Relaxed structures from a DFT study of the aqueous cleavage of the Ge-O bond of Ge(OH)2F-OGe(OH)3 (a cluster model of GeO2) by HF; 3 further explicit waters

They can include metastable forms and fragments. Learned potentials proposed many of the starting structures.

The reactants' complex (2 F, 2 Ge, 12 H and 9 O atoms, singlet), relaxed in B3LYP-D4 in a continuum of water:
25
pbc="F F F"
O 2.138 -0.659 2.785
Ge 1.38 -0.068 1.301
O 1.25 -1.42 0.172
O 2.28 1.258 0.525
O -0.194 0.641 1.698
Ge -1.698 0.876 0.812
O -1.653 2.164 -0.375
O -2.392 -0.643 0.243
F -2.805 1.419 2.059
F -1.935 -0.971 -2.346
O 0.392 -0.522 -2.276
O 0.746 2.089 -1.608
O -0.857 -2.892 0.836
H 2.225 0.03 3.466
H 0.517 -2.051 0.446
H 3.208 1.039 0.335
H -0.78 2.203 -0.854
H -2.309 -0.747 -0.742
H -0.881 -0.766 -2.329
H 0.523 0.455 -2.169
H 0.739 -0.909 -1.432
H 1.08 2.808 -2.165
H 1.412 1.948 -0.894
H -1.498 -2.152 0.736
H -0.885 -3.13 1.776

The products' complex (2 F, 2 Ge, 12 H and 9 O atoms, singlet), relaxed in B3LYP-D4 in a continuum of water:
25
pbc="F F F"
O -3.529 -0.794 -1.51
Ge -2.01 -0.392 -0.688
O -0.777 0.001 -1.902
O -2.394 1.026 0.328
O -1.577 -1.703 0.407
Ge 2.113 -0.898 0.465
O 1.408 0.889 0.739
O 0.896 -1.492 1.639
F 3.67 -0.303 1.069
F 2.845 -2.561 0.242
O 0.544 2.37 -1.225
O -0.56 1.354 2.338
O 1.765 -0.719 -1.284
H -3.416 -1.462 -2.206
H 0.123 -0.361 -1.683
H -2.533 1.84 -0.185
H 1.158 1.453 -0.067
H 1.198 2.613 -1.899
H 1.078 -2.418 1.871
H -0.709 -1.575 0.862
H -0.03 1.696 -1.651
H 0.661 1.012 1.425
H -0.708 0.659 2.998
H 2.084 -1.495 -1.776
H -1.301 1.261 1.692

An intermediate (2 F, 2 Ge, 12 H and 9 O atoms, singlet), relaxed in B3LYP-D4 in a continuum of water:
25
pbc="F F F"
O -2.721 0.825 2.526
Ge -1.684 0.696 1.098
O -2.712 -0.109 -0.089
O -1.168 2.312 0.489
O -0.114 -0.021 1.419
Ge 0.597 -1.629 1.067
O 1.169 -2.634 2.434
O 0.776 -2.107 -0.668
F 2.301 -0.799 0.984
F -1.017 -2.49 1.111
O 2.569 1.241 -0.711
O -0.864 -0.52 -2.124
O 0.274 1.75 -1.649
H -2.265 1.231 3.282
H -2.193 -0.309 -0.905
H -1.913 2.919 0.342
H 2.084 -2.4 2.657
H 1.664 -1.876 -0.987
H 2.507 0.479 -0.085
H 3.204 0.97 -1.393
H 1.227 1.531 -1.286
H -0.274 -1.195 -1.694
H -1.022 -0.816 -3.033
H -0.265 2.089 -0.867
H -0.161 0.863 -1.917

An intermediate (2 F, 2 Ge, 12 H and 9 O atoms, singlet), relaxed in B3LYP-D4 in a continuum of water:
25
pbc="F F F"
O 1.664 -2.661 -1.154
Ge 1.372 -1.038 -0.54
O 2.571 -0.756 0.719
O 1.392 0.151 -1.841
O -0.257 -0.972 0.282
Ge -1.994 -1.028 -0.622
O -2.073 0.752 -0.445
O -1.123 -1.923 -1.897
F -3.611 -1.135 -1.456
F -2.6 -1.945 0.768
O 0.208 2.267 -0.606
O 1.732 1.729 1.613
O -0.222 0.114 2.563
H 0.901 -2.944 -1.69
H 2.442 0.146 1.106
H 1.02 1.011 -1.516
H -2.896 1.106 -0.82
H -1.688 -2.1 -2.666
H -0.671 1.821 -0.53
H 0.042 3.132 -1.01
H 1.23 2.079 0.836
H 2.206 2.479 2.002
H 0.509 0.767 2.422
H -0.256 -0.552 1.238
H 0.102 -0.499 3.242

An intermediate (2 F, 2 Ge, 12 H and 9 O atoms, singlet), relaxed in B3LYP-D4 in a continuum of water:
25
pbc="F F F"
O -0.141 1.095 -1.748
Ge -1.021 -0.408 -1.458
O -0.035 -1.788 -2.001
O -2.543 -0.297 -2.362
O -1.391 -0.73 0.232
Ge -0.671 -0.36 1.813
O -0.206 1.317 2.25
O 1.191 -0.596 1.253
F -2.297 -0.19 2.618
F -0.382 -1.815 2.79
O 2.276 1.063 -0.419
O -0.769 2.973 0.024
O 1.638 -2.778 -0.079
H -0.443 1.841 -1.149
H 0.216 -1.749 -2.939
H -3.091 -1.094 -2.275
H -0.888 1.703 2.825
H 1.604 0.118 0.659
H 1.053 -2.556 -0.842
H 2.423 1.96 -0.079
H 1.506 1.14 -1.029
H -0.167 3.731 -0.032
H -0.496 2.484 0.831
H 1.379 -1.485 0.799
H 1.256 -3.576 0.318

An intermediate (2 F, 2 Ge, 12 H and 9 O atoms, singlet), relaxed in B3LYP-D4 in a continuum of water:
25
pbc="F F F"
O -2.636 -0.775 -2.394
Ge -1.368 0.191 -1.606
O -0.408 0.877 -2.925
O -2.133 1.454 -0.59
O -0.406 -0.736 -0.477
Ge 1.404 -1.026 -0.395
O 1.636 0.719 0.632
O 0.992 -1.835 1.38
F 3.139 -1.344 0.085
F 1.31 -2.671 -1.157
O -0.713 -0.617 2.867
O -0.565 1.789 1.574
O 1.878 -0.103 -1.919
H -3.347 -1.026 -1.78
H 0.534 0.612 -2.744
H -2.665 2.097 -1.087
H 2.114 1.376 0.099
H -0.772 0.291 2.483
H 1.793 -1.962 1.916
H -1.602 -0.996 2.777
H 0.296 -1.357 1.967
H 0.797 1.169 0.971
H -0.531 2.667 1.982
H 2.462 -0.634 -2.483
H -1.211 1.838 0.825

An intermediate (2 F, 2 Ge, 12 H and 9 O atoms, singlet), relaxed in B3LYP-D4 in a continuum of water:
25
pbc="F F F"
O -1.618 -1.912 0.582
Ge 0.138 -2.174 0.613
O 0.496 -3.911 0.6
O 0.864 -1.587 2.15
O 0.957 -1.297 -0.654
Ge 0.48 0.254 -1.522
O -1.178 0.503 -0.702
O 1.251 1.465 -0.313
F -0.325 -0.567 -2.942
F 2.042 0.269 -2.476
O 0.817 1.048 2.101
O -0.006 2.015 -2.676
O -1.658 1.577 1.721
H -1.747 -1.038 0.141
H 0.08 -4.372 -0.148
H 0.479 -1.998 2.943
H -1.867 0.649 -1.369
H 2.195 1.569 -0.513
H 1.073 1.223 1.083
H -2.283 0.994 2.179
H -1.581 1.211 0.799
H 0.26 1.953 -3.609
H 0.44 2.805 -2.325
H 0.875 0.05 2.224
H -0.184 1.271 2.113

An intermediate (2 F, 2 Ge, 12 H and 9 O atoms, singlet), relaxed in B3LYP-D4 in a continuum of water:
25
pbc="F F F"
O 1.353 -2.476 0.199
Ge 1.098 -1.105 1.259
O 2.582 -0.812 2.172
O -0.315 -1.23 2.33
O 0.684 0.298 0.208
Ge 0.127 0.409 -1.771
O -0.977 1.757 -1.195
O 1.093 -1.131 -2.074
F 1.569 1.486 -2.054
F -0.451 0.541 -3.492
O -2.58 -0.585 0.902
O -1.366 -0.864 -1.354
O -0.032 2.579 1.169
H 1.291 -2.138 -0.74
H 2.444 -0.225 2.935
H -0.242 -1.925 3.006
H -1.291 2.262 -1.961
H 1.972 -0.902 -2.414
H 0.503 1.17 0.703
H -2.802 0.344 1.07
H -1.864 -0.802 1.543
H -1.104 -1.8 -1.393
H -1.857 -0.723 -0.467
H 0.656 3.261 1.124
H -0.494 2.61 0.296
